Relaxed structures: Cu(001) on AlF3(10−10) (rhombohedral trifluoride structure)

The metal film is strained to fit the substrate, and the learned potential PET-MAD placed it. DFT then relaxed the substrate's upper half and the film's two nearest planes, with the rest of the film rigid.

The substrate's slab alone (12 Al and 36 F atoms), relaxed in r2SCAN+rVV10:
48
Lattice="-1.7228 4.4818 0 -11.6597 -4.4818 0 0 0 28.0885" pbc="T T F"
F -9.545 -3.097 5.5
F -5.054 2.615 5.503
F -7.877 0.176 6.797
F -1.625 1.316 6.797
Al -4.026 -1.445 6.904
F -11.884 -1.04 6.922
F -5.413 -0.468 6.921
Al -11.508 0.614 6.903
F -10.993 -3.19 7.902
F -6.192 1.727 7.905
F -3.051 -0.632 8.058
Al -6.809 -0.006 8.078
F -10.241 0.665 8.059
Al -0.953 2.166 8.077
F -7.124 -1.751 8.369
F -2.355 3.251 8.37
F -8.015 0.495 9.309
F -1.512 0.986 9.309
Al -7.773 -2.988 9.477
F -11.724 -1.414 9.477
Al -1.943 -0.747 9.477
F -5.545 -0.08 9.477
F -9.263 -2.014 9.749
F -4.12 2.014 9.749
F -3.298 -0.234 10.573
F -10.159 0.207 10.574
Al -10.625 -1.525 10.839
Al -4.804 0.74 10.839
F -7.009 -2.167 10.92
F -2.55 3.638 10.921
F -11.042 -3.253 11.028
F -6.271 1.743 11.029
F -11.916 -1.035 11.966
F -5.435 -0.489 11.967
Al -11.584 -4.424 12.291
F -9.495 -1.622 12.252
F -4.03 1.568 12.253
Al -7.46 2.249 12.292
F -8.069 0.512 12.481
F -1.541 0.941 12.481
F -7.135 -1.77 13.45
Al -8.546 -0.825 13.436
Al -2.79 1.614 13.435
F -2.378 3.263 13.448
F -10.879 -3.576 13.551
F -6.369 2.093 13.553
F -9.278 -0.429 14.822
F -3.068 0.842 14.829

The strained film alone (40 Cu atoms), relaxed in r2SCAN+rVV10:
40
Lattice="-1.7228 4.4818 0 -11.6597 -4.4818 0 0 0 28.0885" pbc="T T F"
Cu -10.845 -3.913 16.991
Cu -8.513 -3.017 16.991
Cu -6.181 -2.12 16.991
Cu -11.706 -1.672 16.991
Cu -3.849 -1.224 16.991
Cu -9.374 -0.776 16.991
Cu -1.517 -0.328 16.991
Cu -7.042 0.12 16.991
Cu -4.71 1.017 16.991
Cu -2.378 1.913 16.991
Cu -10.109 -2.344 18.794
Cu -7.777 -1.448 18.794
Cu -5.445 -0.552 18.794
Cu -10.97 -0.103 18.794
Cu -3.113 0.345 18.794
Cu -8.638 0.793 18.794
Cu -0.781 1.241 18.794
Cu -6.306 1.689 18.794
Cu -3.974 2.586 18.794
Cu -1.642 3.482 18.794
Cu -10.844 -3.913 20.658
Cu -8.512 -3.016 20.658
Cu -6.18 -2.12 20.658
Cu -11.705 -1.672 20.658
Cu -3.848 -1.224 20.658
Cu -9.373 -0.775 20.658
Cu -1.516 -0.327 20.658
Cu -7.041 0.121 20.658
Cu -4.709 1.017 20.658
Cu -2.377 1.914 20.658
Cu -10.109 -2.344 22.438
Cu -7.777 -1.448 22.438
Cu -5.445 -0.551 22.438
Cu -10.97 -0.103 22.438
Cu -3.113 0.345 22.438
Cu -8.638 0.793 22.438
Cu -0.781 1.242 22.438
Cu -6.306 1.69 22.438
Cu -3.974 2.586 22.438
Cu -1.642 3.483 22.438
